Relaxed structures from a DFT study of a free-standing (001) film of 6 cation layers cut from polar orthorhombic (Pca21) ZrO2; polar axis c, 1×2 cell, with 2 × (OH⁻ added on the positive face and H⁺ added on the negative face), doped with 2 Al for Zr and 1 O vacancy per 53 Å² cell

They can include metastable forms, forms that only their symmetry keeps from distorting, and reference structures, such as a clean host or a free molecule. Many lattices were held, and may come from another functional. Learned potentials proposed many of the starting structures, and made any amorphous part.

A film (2 Al, 4 H, 49 O and 22 Zr atoms), relaxed in r2SCAN+rVV10:
77
Lattice="5.0622 0 0 0 10.5463 0 0 0 30.7" pbc="T T F"
H 1.472 1.315 7.011
H 3.352 4.705 7.269
O 2.57 4.197 7.518
O 2.059 1 7.706
O 0.07 3.543 8.322
O 4.962 6.664 8.504
O 4.579 0.712 8.706
Zr 3.555 2.431 8.763
Zr 1.149 5.09 8.878
Al 1.155 0.291 9.145
Al 3.872 7.617 9.503
O 2.912 9.099 9.805
O 2.477 6.539 9.935
O 2.225 1.289 10.141
O 2.665 3.871 10.092
O 0.531 9.804 10.537
O 0.427 4.698 10.818
O 4.602 2.094 10.854
Zr 3.797 0.186 11.148
O 4.652 7.313 11.086
Zr 1.501 8.096 11.285
Zr 1.352 2.803 11.43
Zr 3.677 5.35 11.399
O 2.846 9.3 12.46
O 2.411 1.357 12.596
O 2.77 3.996 12.65
O 2.342 6.62 12.568
O 4.802 0.629 13.106
O 0.549 8.568 13.219
O 0.469 3.293 13.316
O 4.684 5.842 13.305
Zr 3.786 2.397 13.844
Zr 3.851 7.71 13.77
Zr 1.463 10.367 13.817
Zr 1.405 5.104 13.932
O 2.454 1.195 15.128
O 2.461 6.494 15.114
O 2.899 9.116 15.098
O 2.836 3.838 15.151
O 4.842 7.177 15.639
O 4.811 1.906 15.684
O 0.52 9.859 15.693
O 0.506 4.588 15.849
Zr 1.469 8.043 16.334
Zr 3.844 0.121 16.37
Zr 1.463 2.762 16.392
Zr 3.797 5.45 16.396
O 2.473 1.385 17.649
O 2.849 4.018 17.673
O 2.446 6.681 17.666
O 2.864 9.307 17.78
O 0.432 8.533 18.064
O 4.862 0.732 18.16
O 0.472 3.296 18.301
O 4.761 5.999 18.32
Zr 3.816 2.417 18.902
Zr 1.425 5.121 18.873
Zr 1.421 10.323 18.889
Zr 3.852 7.783 19.063
O 2.758 3.813 20.141
O 2.423 1.2 20.182
O 2.355 6.404 20.195
O 5.053 9.517 20.211
O 2.541 9.135 20.537
O 4.851 1.706 20.924
O 0.28 4.389 20.937
O 4.7 7.044 20.928
Zr 1.557 2.773 21.437
Zr 3.862 0.046 21.484
Zr 3.537 5.282 21.454
Zr 1.028 8.224 21.639
O 2.376 1.102 22.729
O 2.598 4.001 22.673
O 4.99 9.454 22.748
O 2.34 6.931 22.757
H 2.452 1.242 23.677
H 2.251 6.711 23.689
